Relaxed crystal structures

SrSc4O6 (Cmcm), relaxed in r2SCAN:
{"group": "Cmcm", "cell": {"a": 3.161, "b": 10.436, "c": 16.064}, "sites": [["Sr", "4c", 0, 0.1549, 0.25], ["Sc", "8f", 0, 0.0986, 0.6319], ["Sc", "8f", 0, 0.363, 0.5421], ["O", "4a", 0, 0, 0], ["O", "4c", 0, 0.8331, 0.25], ["O", "8f", 0, 0.2722, 0.0853], ["O", "8f", 0, 0.4655, 0.6531]]}

CaSc4O6 (Cmcm), relaxed in r2SCAN:
{"group": "Cmcm", "cell": {"a": 3.111, "b": 10.363, "c": 15.836}, "sites": [["Ca", "4c", 0, 0.1535, 0.25], ["Sc", "8f", 0, 0.0996, 0.6347], ["Sc", "8f", 0, 0.3634, 0.5438], ["O", "4a", 0, 0, 0], ["O", "4c", 0, 0.8162, 0.25], ["O", "8f", 0, 0.273, 0.0854], ["O", "8f", 0, 0.4627, 0.6586]]}

SrY4O6 (Cmcm), relaxed in r2SCAN:
{"group": "Cmcm", "cell": {"a": 3.371, "b": 11.208, "c": 16.885}, "sites": [["Sr", "4c", 0, 0.1581, 0.25], ["Y", "8f", 0, 0.0975, 0.6346], ["Y", "8f", 0, 0.3604, 0.5425], ["O", "4a", 0, 0, 0], ["O", "4c", 0, 0.8164, 0.25], ["O", "8f", 0, 0.2723, 0.0908], ["O", "8f", 0, 0.463, 0.6576]]}

CaY4O6 (Cmcm), relaxed in r2SCAN:
{"group": "Cmcm", "cell": {"a": 3.328, "b": 11.118, "c": 16.681}, "sites": [["Ca", "4c", 0, 0.1581, 0.25], ["Y", "8f", 0, 0.0978, 0.637], ["Y", "8f", 0, 0.361, 0.5437], ["O", "4a", 0, 0, 0], ["O", "4c", 0, 0.8024, 0.25], ["O", "8f", 0, 0.2733, 0.0908], ["O", "8f", 0, 0.4607, 0.6621]]}

BaY4O6 (Cmcm), relaxed in r2SCAN:
{"group": "Cmcm", "cell": {"a": 3.412, "b": 11.303, "c": 17.218}, "sites": [["Ba", "4c", 0, 0.1572, 0.25], ["Y", "8f", 0, 0.098, 0.6321], ["Y", "8f", 0, 0.3607, 0.5413], ["O", "4a", 0, 0, 0], ["O", "4c", 0, 0.8321, 0.25], ["O", "8f", 0, 0.2713, 0.0891], ["O", "8f", 0, 0.4675, 0.651]]}
